Relaxed structures from a DFT study of these cases:
- Rh (Fm-3m)
- pseudomorphic Rh on bare TiN(100)

They can include metastable forms and reference structures, such as a clean host or a free molecule. Learned potentials proposed many of the starting structures, and made any amorphous part.

Whole layers (N8RhTi8), relaxed in r2SCAN+rVV10 with the first 4 atoms held:
17
Lattice="2.4854 -1.6569 0 1.6569 2.4854 0 0 0 36.8" pbc="T T F"
Ti 0 0 2
N 2.071 0.414 2
N 0 0 4.112
Ti 2.071 0.414 4.112
Ti 2.484 -1.656 6.237
N 2.07 0.415 6.226
N 2.484 -1.656 8.341
Ti 2.07 0.415 8.342
Ti 2.483 -1.655 10.461
N 2.069 0.416 10.451
N 2.483 -1.655 12.571
Ti 2.068 0.416 12.55
Ti 2.482 -1.655 14.642
N 2.068 0.416 14.717
N 2.481 -1.654 16.706
Ti 2.066 0.417 16.879
Rh 2.48 -1.653 18.662

Whole layers (N8RhTi8, net moment 0.2 μB), relaxed in r2SCAN+rVV10 with the first 4 atoms held:
17
Lattice="2.4854 -1.6569 0 1.6569 2.4854 0 0 0 36.8" pbc="T T F"
Ti 0 0 2
N 2.071 0.414 2
N 0 0 4.112
Ti 2.071 0.414 4.112
Ti 0 0 6.226
N 2.071 0.414 6.23
N 0 0 8.332
Ti 2.071 0.414 8.35
N 2.071 0.414 10.446
Ti 0 0 10.46
Ti 2.071 0.414 12.546
N 0 0 12.582
N 2.071 0.414 14.681
Ti 0 0 14.763
N 0 0 16.744
Ti 2.071 0.414 17.172
Rh 2.071 0.414 19.296

Whole layers (N8RhTi8), relaxed in r2SCAN+rVV10 with the first 4 atoms held:
17
Lattice="2.4854 -1.6569 0 1.6569 2.4854 0 0 0 36.8" pbc="T T F"
Ti 0 0 2
N 2.071 0.414 2
N 0 0 4.112
Ti 2.071 0.414 4.112
Ti 0 0 6.238
N 2.071 0.414 6.228
N 0 0 8.341
Ti 2.071 0.414 8.346
Ti 0 0 10.46
N 2.071 0.414 10.455
N 0 0 12.576
Ti 2.071 0.414 12.558
Ti 0 0 14.678
N 2.071 0.414 14.709
N 0 0 16.76
Ti 2.071 0.414 16.882
Rh 1.243 -0.828 18.803

Whole layers (N8RhTi8), relaxed in PBEsol with the first 4 atoms held:
17
Lattice="2.4854 -1.6569 0 1.6569 2.4854 0 0 0 36.8" pbc="T T F"
Ti 0 0 2
N 2.071 0.414 2
N 0 0 4.112
Ti 2.071 0.414 4.112
Ti 0.002 -0.001 6.216
N 2.073 0.413 6.21
N 0.004 -0.002 8.307
Ti 2.075 0.412 8.311
Ti 0.005 -0.003 10.412
N 2.076 0.411 10.404
N 0.006 -0.004 12.51
Ti 2.078 0.41 12.488
Ti 0.007 -0.005 14.569
N 2.079 0.409 14.638
N 0.008 -0.005 16.619
Ti 2.079 0.409 16.758
Rh 0.01 -0.007 18.552

Whole layers (N8RhTi8), relaxed in rev-vdW-DF2 with the first 4 atoms held:
17
Lattice="2.4854 -1.6569 0 1.6569 2.4854 0 0 0 36.8" pbc="T T F"
Ti 0 0 2
N 2.071 0.414 2
N 0 0 4.112
Ti 2.071 0.414 4.112
Ti 0.001 -0.001 6.241
N 2.072 0.414 6.231
N 0.002 -0.001 8.349
Ti 2.073 0.413 8.35
Ti 0.003 -0.002 10.472
N 2.074 0.412 10.464
N 0.004 -0.003 12.587
Ti 2.075 0.412 12.569
Ti 0.004 -0.003 14.662
N 2.075 0.411 14.737
N 0.005 -0.003 16.737
Ti 2.076 0.411 16.89
Rh 0.004 -0.003 18.701

Whole layers (N8RhTi8), relaxed in RPBE with the first 4 atoms held:
17
Lattice="2.4854 -1.6569 0 1.6569 2.4854 0 0 0 36.8" pbc="T T F"
Ti 0 0 2
N 2.071 0.414 2
N 0 0 4.112
Ti 2.071 0.414 4.112
Ti 0.002 -0.001 6.287
N 2.073 0.413 6.269
N 0.004 -0.002 8.422
Ti 2.075 0.412 8.42
Ti 0.005 -0.003 10.575
N 2.076 0.411 10.571
N 0.006 -0.004 12.722
Ti 2.078 0.41 12.712
Ti 0.007 -0.005 14.826
N 2.079 0.409 14.911
N 0.008 -0.005 16.949
Ti 2.079 0.409 17.109
Rh 0.007 -0.005 18.939

Whole layers (N8Rh2Ti8, net moment 2.5 μB), relaxed in r2SCAN+rVV10 with the first 4 atoms held:
18
Lattice="2.4854 -1.6569 0 1.6569 2.4854 0 0 0 36.8" pbc="T T F"
Ti 0 0 2
N 2.071 0.414 2
N 0 0 4.112
Ti 2.071 0.414 4.112
Ti 0 0 6.241
N 2.071 0.414 6.227
N 0 0 8.341
Ti 2.071 0.414 8.344
Ti 0 0 10.456
N 2.071 0.414 10.457
N 0 0 12.562
Ti 2.071 0.414 12.565
Ti 0 -0.001 14.646
N 2.071 0.414 14.722
N 0 -0.001 16.734
Ti 2.072 0.414 16.825
Rh 0.001 -0.001 18.794
Rh 2.072 0.413 20.368

Whole layers (N8Rh2Ti8, net moment 1.4 μB), relaxed in PBEsol with the first 4 atoms held:
18
Lattice="2.4854 -1.6569 0 1.6569 2.4854 0 0 0 36.8" pbc="T T F"
Ti 0 0 2
N 2.071 0.414 2
N 0 0 4.112
Ti 2.071 0.414 4.112
Ti 0.001 0 6.218
N 2.072 0.414 6.21
N 0.001 0 8.306
Ti 2.072 0.414 8.313
Ti 0.002 0 10.408
N 2.073 0.414 10.407
N 0.002 0 12.505
Ti 2.073 0.414 12.495
Ti 0.002 0 14.569
N 2.073 0.414 14.633
N 0.003 -0.001 16.656
Ti 2.074 0.414 16.709
Rh 0.002 0 18.64
Rh 2.074 0.414 20.22

Whole layers (N8Rh2Ti8, net moment 1.5 μB), relaxed in rev-vdW-DF2 with the first 4 atoms held:
18
Lattice="2.4854 -1.6569 0 1.6569 2.4854 0 0 0 36.8" pbc="T T F"
Ti 0 0 2
N 2.071 0.414 2
N 0 0 4.112
Ti 2.071 0.414 4.112
Ti 2.485 -1.657 6.241
N 2.071 0.415 6.231
N 2.484 -1.656 8.346
Ti 2.07 0.415 8.351
Ti 2.483 -1.655 10.466
N 2.069 0.416 10.464
N 2.483 -1.655 12.579
Ti 2.069 0.416 12.571
Ti 2.483 -1.655 14.66
N 2.068 0.417 14.729
N 2.482 -1.654 16.767
Ti 2.068 0.417 16.836
Rh 2.481 -1.653 18.78
Rh 2.067 0.418 20.417

Whole layers (N8Rh2Ti8, net moment 1.8 μB), relaxed in RPBE with the first 4 atoms held:
18
Lattice="2.4854 -1.6569 0 1.6569 2.4854 0 0 0 36.8" pbc="T T F"
Ti 0 0 2
N 2.071 0.414 2
N 0 0 4.112
Ti 2.071 0.414 4.112
Ti 0 0 6.287
N 2.071 0.414 6.269
N 0 0 8.42
Ti 2.071 0.414 8.423
Ti 0 0 10.571
N 2.071 0.414 10.573
Ti 2.071 0.414 12.717
N 1.657 2.485 12.717
Ti 1.657 2.485 14.827
N 2.071 0.414 14.908
N 1.657 2.485 16.976
Ti 2.071 0.414 17.052
Rh 1.657 2.485 19.03
Rh 2.071 0.414 20.723

Whole layers (N8Rh3Ti8, net moment 3.6 μB), relaxed in r2SCAN+rVV10 with the first 4 atoms held:
19
Lattice="2.4854 -1.6569 0 1.6569 2.4854 0 0 0 36.8" pbc="T T F"
Ti 0 0 2
N 2.071 0.414 2
N 0 0 4.112
Ti 2.071 0.414 4.112
Ti 0 0 6.239
N 2.071 0.414 6.227
N 0 0 8.342
Ti 2.071 0.414 8.342
Ti 0 0 10.464
N 2.071 0.414 10.452
N 0 0 12.571
Ti 2.071 0.414 12.553
Ti 0 0 14.651
N 2.072 0.414 14.722
N 0 0 16.711
Ti 2.071 0.414 16.875
Rh 0 0 18.733
Rh 2.072 0.414 20.487
Rh 0.001 -0.001 22.007

Whole layers (N8Rh3Ti8), relaxed in PBEsol with the first 4 atoms held:
19
Lattice="2.4854 -1.6569 0 1.6569 2.4854 0 0 0 36.8" pbc="T T F"
Ti 0 0 2
N 2.071 0.414 2
N 0 0 4.112
Ti 2.071 0.414 4.112
Ti 0 0 6.219
N 2.071 0.414 6.21
N 0.001 -0.001 8.307
Ti 2.072 0.414 8.313
Ti 0.001 -0.001 10.408
N 2.072 0.414 10.408
Ti 2.072 0.413 12.495
N 1.658 2.484 12.506
Ti 0 -0.001 14.57
N 2.071 0.414 14.635
Ti 2.071 0.414 16.711
N 4.142 0.828 16.651
Rh 4.142 0.828 18.619
Rh 2.071 0.414 20.294
Rh 1.657 2.485 21.723

Whole layers (N8Rh3Ti8), relaxed in rev-vdW-DF2 with the first 4 atoms held:
19
Lattice="2.4854 -1.6569 0 1.6569 2.4854 0 0 0 36.8" pbc="T T F"
Ti 0 0 2
N 2.071 0.414 2
N 0 0 4.112
Ti 2.071 0.414 4.112
Ti 2.485 -1.656 6.243
N 2.07 0.415 6.232
N 2.484 -1.655 8.349
Ti 2.07 0.416 8.353
Ti 2.483 -1.654 10.469
N 2.069 0.417 10.468
N 2.483 -1.654 12.584
Ti 2.068 0.417 12.575
Ti 2.482 -1.653 14.665
N 2.068 0.418 14.738
N 2.482 -1.654 16.762
Ti 2.068 0.417 16.848
Rh 2.483 -1.654 18.764
Rh 2.069 0.417 20.517
Rh 2.483 -1.655 22.025

Whole layers (N8Rh3Ti8), relaxed in RPBE with the first 4 atoms held:
19
Lattice="2.4854 -1.6569 0 1.6569 2.4854 0 0 0 36.8" pbc="T T F"
Ti 0 0 2
N 2.071 0.414 2
N 0 0 4.112
Ti 2.071 0.414 4.112
Ti 0 0 6.287
N 2.071 0.414 6.269
N 0 0 8.421
Ti 2.071 0.414 8.422
Ti 0 0 10.572
N 2.071 0.414 10.572
N 0 0 12.719
Ti 2.071 0.414 12.714
Ti 0 0 14.831
N 2.071 0.414 14.911
N 2.485 -1.657 16.962
Ti 2.07 0.415 17.071
Rh 2.485 -1.657 19.001
Rh 2.07 0.415 20.841
Rh 2.485 -1.656 22.416
